Relaxed crystal structures

Fe4MoO8 (P63mc), relaxed in r2SCAN+U:
{"group": "P6_3mc", "cell": {"a": 5.93, "c": 9.498}, "sites": [["Fe", "2b", "1/3", "2/3", 0], ["Mo", "2b", "1/3", "2/3", 0.3996], ["Fe", "6c", 0.1618, 0.8382, 0.6874], ["O", "2a", 0, 0, 0.0831], ["O", "2b", "1/3", "2/3", 0.8009], ["O", "6c", 0.1733, 0.8267, 0.2916], ["O", "6c", 0.4867, 0.5133, 0.5541]]}

Fe7MoO12 (P1), relaxed in r2SCAN+U:
{"group": "P1", "cell": {"a": 5.959, "b": 5.971, "c": 14.723, "alpha": 90.52, "beta": 100.95, "gamma": 119.82}, "sites": [["Fe", "1a", 0, 0, 0], ["Fe", "1a", 0.0011, 0.4779, 0.9996], ["Fe", "1a", 0.1584, 0.3188, 0.4963], ["Fe", "1a", 0.3114, 0.8959, 0.2042], ["Fe", "1a", 0.3849, 0.4277, 0.3265], ["Fe", "1a", 0.4186, 0.445, 0.8768], ["Fe", "1a", 0.4339, 0.2016, 0.6676], ["Fe", "1a", 0.4562, 0.7185, 0.6712], ["Fe", "1a", 0.4692, 0.9727, 0.4547], ["Fe", "1a", 0.5038, 0.9891, 0.9964], ["Fe", "1a", 0.86, 0.667, 0.5441], ["Fe", "1a", 0.8847, 0.9307, 0.3238], ["Fe", "1a", 0.8925, 0.4328, 0.3259], ["Fe", "1a", 0.939, 0.21, 0.6721], ["Mo", "1a", 0.0336, 0.752, 0.8081], ["Mo", "1a", 0.6006, 0.5403, 0.1399], ["O", "1a", 0.0158, 0.2396, 0.2647], ["O", "1a", 0.0602, 0.5021, 0.5847], ["O", "1a", 0.0608, 0.028, 0.5859], ["O", "1a", 0.2071, 0.8443, 0.0646], ["O", "1a", 0.225, 0.3514, 0.0659], ["O", "1a", 0.2555, 0.0943, 0.9063], ["O", "1a", 0.2589, 0.6323, 0.9077], ["O", "1a", 0.2714, 0.6202, 0.4072], ["O", "1a", 0.2738, 0.1356, 0.4115], ["O", "1a", 0.315, 0.8992, 0.7383], ["O", "1a", 0.3217, 0.3993, 0.7426], ["O", "1a", 0.5163, 0.7135, 0.2446], ["O", "1a", 0.525, 0.2779, 0.2445], ["O", "1a", 0.537, 0.5123, 0.587], ["O", "1a", 0.5546, 0.0191, 0.5905], ["O", "1a", 0.7015, 0.833, 0.0698], ["O", "1a", 0.7021, 0.3459, 0.0696], ["O", "1a", 0.7757, 0.1209, 0.4059], ["O", "1a", 0.7761, 0.622, 0.4089], ["O", "1a", 0.7863, 0.1309, 0.9325], ["O", "1a", 0.8002, 0.6367, 0.9063], ["O", "1a", 0.8196, 0.408, 0.7372], ["O", "1a", 0.8229, 0.9021, 0.7378], ["O", "1a", 0.9724, 0.7221, 0.2467]]}

Fe7MoO12 (C2/m), relaxed in r2SCAN+U:
{"group": "C2/m", "cell": {"a": 10.298, "b": 5.955, "c": 14.41, "beta": 90.25}, "sites": [["Fe", "2a", 0, 0, 0], ["Fe", "2d", 0, 0.5, 0.5], ["Fe", "4e", 0.25, 0.25, 0], ["Fe", "4i", 0.1647, 0, 0.4554], ["Fe", "4i", 0.331, 0, 0.6718], ["Fe", "4i", 0.4979, 0, 0.8721], ["Fe", "8j", 0.0851, 0.2417, 0.6716], ["Mo", "4i", 0.1716, 0, 0.19], ["O", "4i", 0.0034, 0, 0.2617], ["O", "4i", 0.1597, 0, 0.5879], ["O", "4i", 0.1663, 0, 0.9369], ["O", "4i", 0.3279, 0, 0.0842], ["O", "4i", 0.3416, 0, 0.4157], ["O", "4i", 0.4904, 0, 0.2563], ["O", "8j", 0.0745, 0.2628, 0.4168], ["O", "8j", 0.0886, 0.2345, 0.0868], ["O", "8j", 0.2485, 0.2376, 0.2585]]}

Fe15MoO24 (P-3m1), relaxed in r2SCAN+U:
{"group": "P-3m1", "cell": {"a": 5.927, "c": 14.348}, "sites": [["Fe", "3e", 0.5, 0, 0], ["Fe", "6i", 0.1727, 0.8273, 0.3206], ["Mo", "1b", 0, 0, 0.5], ["Fe", "2c", 0, 0, 0.1227], ["Fe", "2d", "1/3", "2/3", 0.5448], ["Fe", "2d", "1/3", "2/3", 0.8103], ["O", "2d", "1/3", "2/3", 0.0645], ["O", "6i", 0.824, 0.176, 0.0857], ["O", "2c", 0, 0, 0.2553], ["O", "6i", 0.5025, 0.4975, 0.257], ["O", "2d", "1/3", "2/3", 0.4092], ["O", "6i", 0.8407, 0.1593, 0.4107]]}

Fe13Mo3O24 (P-3m1), relaxed in r2SCAN+U:
{"group": "P-3m1", "cell": {"a": 5.973, "c": 14.492}, "sites": [["Fe", "3e", 0.5, 0, 0], ["Fe", "6i", 0.1725, 0.8275, 0.324], ["Mo", "1b", 0, 0, 0.5], ["Fe", "2c", 0, 0, 0.1259], ["Fe", "2d", "1/3", "2/3", 0.5457], ["Mo", "2d", "1/3", "2/3", 0.8138], ["O", "2d", "1/3", "2/3", 0.0619], ["O", "6i", 0.8269, 0.1731, 0.0844], ["O", "2c", 0, 0, 0.2561], ["O", "6i", 0.4994, 0.5006, 0.2597], ["O", "2d", "1/3", "2/3", 0.4111], ["O", "6i", 0.8408, 0.1592, 0.4117]]}

Fe3MoO6 (P21), relaxed in r2SCAN+U:
{"group": "P2_1", "cell": {"a": 5.243, "b": 9.62, "c": 8.882, "beta": 91.42}, "sites": [["Fe", "2a", 0.1769, 0, 0.3416], ["Fe", "2a", 0.1884, 0.7698, 0.6624], ["Fe", "2a", 0.2074, 0.5823, 0.3615], ["Fe", "2a", 0.3007, 0.0781, 0.8488], ["Fe", "2a", 0.3075, 0.2736, 0.1618], ["Fe", "2a", 0.3183, 0.4927, 0.8509], ["Mo", "2a", 0.1762, 0.7728, 0.0249], ["Mo", "2a", 0.3261, 0.2821, 0.5209], ["O", "2a", 0.0165, 0.1463, 0.4798], ["O", "2a", 0.0408, 0.6386, 0.162], ["O", "2a", 0.0516, 0.649, 0.8304], ["O", "2a", 0.1398, 0.3776, 0.3513], ["O", "2a", 0.1524, 0.378, 0.9908], ["O", "2a", 0.1594, 0.4088, 0.6711], ["O", "2a", 0.3271, 0.8805, 0.8385], ["O", "2a", 0.3294, 0.9093, 0.1634], ["O", "2a", 0.3465, 0.8759, 0.4879], ["O", "2a", 0.4439, 0.1407, 0.6702], ["O", "2a", 0.4684, 0.1543, 0.3353], ["O", "2a", 0.4857, 0.6388, 0.9917]]}

Fe15MoO24 (P3m1), relaxed in r2SCAN+U:
{"group": "P3m1", "cell": {"a": 5.936, "c": 14.35}, "sites": [["Fe", "3d", 0.4991, 0.5009, 0], ["Fe", "3d", 0.1721, 0.8279, 0.3309], ["Fe", "3d", 0.828, 0.172, 0.6794], ["Fe", "1a", 0, 0, 0.5036], ["Fe", "1a", 0, 0, 0.1288], ["Fe", "1a", 0, 0, 0.8783], ["Fe", "1c", "2/3", "1/3", 0.4577], ["Fe", "1b", "1/3", "2/3", 0.5517], ["Fe", "1b", "1/3", "2/3", 0.8099], ["Mo", "1c", "2/3", "1/3", 0.1895], ["O", "1b", "1/3", "2/3", 0.0654], ["O", "3d", 0.8262, 0.1738, 0.0868], ["O", "1a", 0, 0, 0.263], ["O", "3d", 0.5006, 0.4994, 0.2661], ["O", "1b", "1/3", "2/3", 0.4179], ["O", "3d", 0.8436, 0.1564, 0.4211], ["O", "1c", "2/3", "1/3", 0.9376], ["O", "3d", 0.176, 0.824, 0.9154], ["O", "1a", 0, 0, 0.7456], ["O", "3d", 0.4975, 0.5025, 0.7429], ["O", "1c", "2/3", "1/3", 0.5935], ["O", "3d", 0.1548, 0.8452, 0.5889]]}

Fe15MoO24 (P1), relaxed in r2SCAN+U:
{"group": "P1", "cell": {"a": 5.147, "b": 8.86, "c": 9.519, "alpha": 90.16, "beta": 90.33, "gamma": 90.06}, "sites": [["Fe", "1a", 0.1988, 0.1523, 0.5807], ["Fe", "1a", 0.8157, 0.8373, 0.0893], ["Fe", "1a", 0.7015, 0.3348, 0.5845], ["Fe", "1a", 0.3135, 0.6377, 0.0875], ["Mo", "1a", 0.689, 0.0052, 0.7985], ["Fe", "1a", 0.3284, 0.9536, 0.2977], ["Fe", "1a", 0.1958, 0.462, 0.7963], ["Fe", "1a", 0.83, 0.522, 0.2979], ["Fe", "1a", 0.1972, 0.1465, 1.0036], ["Fe", "1a", 0.8312, 0.8387, 0.493], ["Fe", "1a", 0.6993, 0.3396, 1.0014], ["Fe", "1a", 0.3317, 0.6398, 0.5035], ["Fe", "1a", 0.8237, 0.1501, 0.3093], ["Fe", "1a", 0.1951, 0.8286, 0.8097], ["Fe", "1a", 0.3255, 0.3318, 0.3112], ["Fe", "1a", 0.7047, 0.6426, 0.8117], ["O", "1a", 0.9978, 0.3134, 0.4312], ["O", "1a", 0.0374, 0.6572, 0.9245], ["O", "1a", 0.4976, 0.1718, 0.4315], ["O", "1a", 0.5576, 0.8198, 0.9278], ["O", "1a", 0.5313, 0.4792, 0.4318], ["O", "1a", 0.4976, 0.5022, 0.9347], ["O", "1a", 0.0382, 0.0013, 0.4307], ["O", "1a", 0.9896, 0.9847, 0.9416], ["O", "1a", 0.6644, 0.9888, 0.2076], ["O", "1a", 0.3579, 0.0008, 0.7032], ["O", "1a", 0.1608, 0.4901, 0.2031], ["O", "1a", 0.8612, 0.4836, 0.701], ["O", "1a", 0.1649, 0.1509, 0.2019], ["O", "1a", 0.8376, 0.8277, 0.6906], ["O", "1a", 0.6669, 0.3307, 0.2001], ["O", "1a", 0.3693, 0.643, 0.6978], ["O", "1a", 0.8592, 0.1562, 0.6716], ["O", "1a", 0.165, 0.8162, 0.1704], ["O", "1a", 0.3605, 0.3228, 0.6753], ["O", "1a", 0.6563, 0.6585, 0.1725], ["O", "1a", 0.5389, 0.1599, 0.9399], ["O", "1a", 0.4826, 0.821, 0.4365], ["O", "1a", 0.037, 0.3225, 0.94], ["O", "1a", 0.9871, 0.657, 0.4357]]}
